Relaxed structures from a DFT study of the reaction GeH3* → GeH2* + H* (decomposition of an adsorbed fragment; the group's H moves to a surface Ge atom that is bonded to its site, and its Ge atom bonds to a surface Ge atom that is bonded to its site) at neighbouring atoms of two dimers in one row (Ge-GeH3 and Ge-H) on otherwise clean Ge(001)-2×1

They can include metastable forms and reference structures, such as a clean host or a free molecule. Learned potentials proposed many of the starting structures, and made any amorphous part.

A slab (Ge113H36), relaxed in r2SCAN+rVV10 with the first 64 atoms held:
149
Lattice="16.001 0 0 0 16.001 0 0 0 25" pbc="T T F"
H 2 0.829 6
H 6 0.829 6
H 10.001 0.829 6
H 14.001 0.829 6
H 2 3.171 6
H 6 3.171 6
H 10.001 3.171 6
H 14.001 3.171 6
H 2 4.829 6
H 6 4.829 6
H 10.001 4.829 6
H 14.001 4.829 6
H 2 7.171 6
H 6 7.171 6
H 10.001 7.171 6
H 14.001 7.171 6
H 2 8.83 6
H 6 8.83 6
H 10.001 8.83 6
H 14.001 8.83 6
H 2 11.172 6
H 6 11.172 6
H 10.001 11.172 6
H 14.001 11.172 6
H 2 12.83 6
H 6 12.83 6
H 10.001 12.83 6
H 14.001 12.83 6
H 2 15.172 6
H 6 15.172 6
H 10.001 15.172 6
H 14.001 15.172 6
Ge 2 2 7
Ge 6 2 7
Ge 10.001 2 7
Ge 14.001 2 7
Ge 2 6 7
Ge 6 6 7
Ge 10.001 6 7
Ge 14.001 6 7
Ge 2 10.001 7
Ge 6 10.001 7
Ge 10.001 10.001 7
Ge 14.001 10.001 7
Ge 2 14.001 7
Ge 6 14.001 7
Ge 10.001 14.001 7
Ge 14.001 14.001 7
Ge 0 2 8.414
Ge 4 2 8.414
Ge 8.001 2 8.414
Ge 12.001 2 8.414
Ge 0 6 8.414
Ge 4 6 8.414
Ge 8.001 6 8.414
Ge 12.001 6 8.414
Ge 0 10.001 8.414
Ge 4 10.001 8.414
Ge 8.001 10.001 8.414
Ge 12.001 10.001 8.414
Ge 0 14.001 8.414
Ge 4 14.001 8.414
Ge 8.001 14.001 8.414
Ge 12.001 14.001 8.414
Ge 4.027 0.002 9.834
Ge 7.946 0.007 9.837
Ge 12.004 0.008 9.833
Ge 15.946 0 9.818
Ge 4.051 3.992 9.812
Ge 7.974 3.997 9.812
Ge 12.073 3.986 9.803
Ge 15.989 4 9.824
Ge 4.014 8.01 9.817
Ge 7.964 8 9.826
Ge 12.051 8.013 9.804
Ge 15.954 8.005 9.816
Ge 4.061 11.997 9.832
Ge 7.981 11.998 9.834
Ge 12.021 11.992 9.846
Ge 15.971 11.999 9.835
Ge 2.03 4 11.147
Ge 10.037 3.961 11.094
Ge 1.976 8.004 11.146
Ge 10.027 8.047 11.117
Ge 2.023 11.999 11.146
Ge 1.972 15.997 11.144
Ge 9.972 0.007 11.188
Ge 9.991 11.957 11.205
Ge 6.009 3.982 11.309
Ge 14.022 4.01 11.319
Ge 5.973 8.033 11.302
Ge 13.998 8.023 11.316
Ge 6.03 11.997 11.35
Ge 13.997 11.983 11.34
Ge 13.974 15.995 11.314
Ge 5.985 0.002 11.358
Ge 10.091 5.988 12.375
Ge 1.986 1.996 12.532
Ge 2.018 6.001 12.535
Ge 1.987 10.002 12.542
Ge 1.993 14 12.536
Ge 9.949 13.993 12.541
Ge 9.892 2.04 12.583
Ge 9.961 9.948 12.613
Ge 5.96 6.016 12.695
Ge 5.993 2.012 12.826
Ge 14.025 2.001 12.764
Ge 14.026 6.014 12.76
Ge 6.013 9.99 12.825
Ge 13.949 9.994 12.823
Ge 6.008 14 12.816
Ge 14.003 14.002 12.78
Ge 8.147 6.026 13.764
Ge 0.085 1.866 14.141
Ge 11.926 2.016 14.107
Ge 3.892 2.137 14.131
Ge 3.934 5.886 14.129
Ge 0.096 6.134 14.116
Ge 11.939 6.243 14.066
Ge 0.061 9.859 14.129
Ge 3.908 10.14 14.13
Ge 3.905 13.876 14.132
Ge 11.896 13.944 14.091
Ge 0.081 14.121 14.133
Ge 8.076 9.898 14.231
Ge 11.847 9.869 14.157
Ge 8.104 14.065 14.15
Ge 8.047 1.961 14.251
Ge 3.006 0.003 14.925
Ge 0.983 4.006 14.912
Ge 11.041 4.145 14.878
Ge 3.018 8.012 14.918
Ge 0.971 11.984 14.918
Ge 10.85 15.985 14.954
Ge 8.582 4.194 15.332
Ge 11.218 11.939 15.339
Ge 8.867 7.755 15.355
Ge 8.718 11.999 15.359
Ge 3.375 4.012 15.74
Ge 0.622 7.994 15.743
Ge 3.362 12.006 15.745
Ge 11.408 7.982 15.785
Ge 0.612 15.991 15.75
Ge 8.5 15.986 15.764
H 8.243 12.043 16.823
H 11.759 12.025 16.778
Ge 8.028 6.031 16.991
H 6.49 5.966 17.06
H 8.564 5.909 18.428

A slab (Ge113H36), relaxed in r2SCAN+rVV10 with the first 64 atoms held:
149
Lattice="16.001 0 0 0 16.001 0 0 0 25" pbc="T T F"
H 2 0.829 6
H 6 0.829 6
H 10.001 0.829 6
H 14.001 0.829 6
H 2 3.171 6
H 6 3.171 6
H 10.001 3.171 6
H 14.001 3.171 6
H 2 4.829 6
H 6 4.829 6
H 10.001 4.829 6
H 14.001 4.829 6
H 2 7.171 6
H 6 7.171 6
H 10.001 7.171 6
H 14.001 7.171 6
H 2 8.83 6
H 6 8.83 6
H 10.001 8.83 6
H 14.001 8.83 6
H 2 11.172 6
H 6 11.172 6
H 10.001 11.172 6
H 14.001 11.172 6
H 2 12.83 6
H 6 12.83 6
H 10.001 12.83 6
H 14.001 12.83 6
H 2 15.172 6
H 6 15.172 6
H 10.001 15.172 6
H 14.001 15.172 6
Ge 2 2 7
Ge 6 2 7
Ge 10.001 2 7
Ge 14.001 2 7
Ge 2 6 7
Ge 6 6 7
Ge 10.001 6 7
Ge 14.001 6 7
Ge 2 10.001 7
Ge 6 10.001 7
Ge 10.001 10.001 7
Ge 14.001 10.001 7
Ge 2 14.001 7
Ge 6 14.001 7
Ge 10.001 14.001 7
Ge 14.001 14.001 7
Ge 0 2 8.414
Ge 4 2 8.414
Ge 8.001 2 8.414
Ge 12.001 2 8.414
Ge 0 6 8.414
Ge 4 6 8.414
Ge 8.001 6 8.414
Ge 12.001 6 8.414
Ge 0 10.001 8.414
Ge 4 10.001 8.414
Ge 8.001 10.001 8.414
Ge 12.001 10.001 8.414
Ge 0 14.001 8.414
Ge 4 14.001 8.414
Ge 8.001 14.001 8.414
Ge 12.001 14.001 8.414
Ge 4.027 0.003 9.837
Ge 7.945 0.004 9.835
Ge 11.994 0.009 9.836
Ge 15.939 0.001 9.822
Ge 4.054 3.99 9.811
Ge 7.986 3.995 9.817
Ge 12.071 3.985 9.808
Ge 15.991 3.999 9.825
Ge 4.016 8.009 9.816
Ge 7.961 8.003 9.822
Ge 12.045 8.015 9.802
Ge 15.954 8.003 9.819
Ge 4.061 11.999 9.83
Ge 7.976 11.999 9.827
Ge 12.021 11.992 9.843
Ge 15.974 12.001 9.831
Ge 1.969 0 11.143
Ge 2.034 4.002 11.145
Ge 10.045 3.956 11.115
Ge 1.978 8.002 11.145
Ge 10.02 8.04 11.112
Ge 2.024 12.004 11.145
Ge 9.961 0.022 11.193
Ge 9.987 11.973 11.193
Ge 13.965 0.002 11.32
Ge 6.012 3.971 11.303
Ge 14.028 3.999 11.32
Ge 5.975 8.025 11.304
Ge 13.991 8.009 11.316
Ge 6.028 12.003 11.347
Ge 14.002 11.995 11.331
Ge 5.987 0.007 11.36
Ge 10.105 5.999 12.369
Ge 1.989 2 12.532
Ge 2.025 6.002 12.537
Ge 1.99 10.003 12.533
Ge 1.993 14.004 12.538
Ge 9.946 14.003 12.533
Ge 9.911 2.034 12.605
Ge 9.946 9.955 12.591
Ge 5.971 5.998 12.688
Ge 6.014 2.013 12.838
Ge 14.004 2.001 12.786
Ge 14.038 6.004 12.764
Ge 6.002 9.993 12.816
Ge 13.988 9.997 12.799
Ge 6.012 14.003 12.817
Ge 13.999 14.004 12.78
Ge 8.157 5.993 13.747
Ge 11.929 6.015 14.03
Ge 0.083 1.867 14.135
Ge 3.9 2.128 14.125
Ge 11.904 2.065 14.117
Ge 3.948 5.868 14.129
Ge 0.106 6.126 14.119
Ge 0.079 9.861 14.133
Ge 11.872 9.983 14.101
Ge 3.903 10.131 14.125
Ge 3.909 13.871 14.132
Ge 11.886 13.969 14.081
Ge 0.078 14.126 14.133
Ge 8.109 14.093 14.148
Ge 8.067 9.93 14.214
Ge 8.067 1.98 14.272
Ge 0.993 3.997 14.915
Ge 3.029 7.994 14.91
Ge 0.977 11.994 14.915
Ge 3.006 15.999 14.919
Ge 10.904 0.018 14.968
Ge 11.194 4.077 15.335
Ge 8.67 4.207 15.334
Ge 8.716 7.761 15.344
Ge 11.233 7.958 15.344
Ge 11.201 11.986 15.347
Ge 8.703 12.021 15.359
Ge 3.385 3.998 15.741
Ge 0.635 7.989 15.742
Ge 3.365 11.999 15.742
Ge 0.613 15.996 15.748
Ge 8.542 15.993 15.774
H 8.238 12.042 16.826
H 11.772 12.018 16.774
Ge 8.012 5.99 16.99
H 6.475 6.005 17.076
H 8.571 5.987 18.423
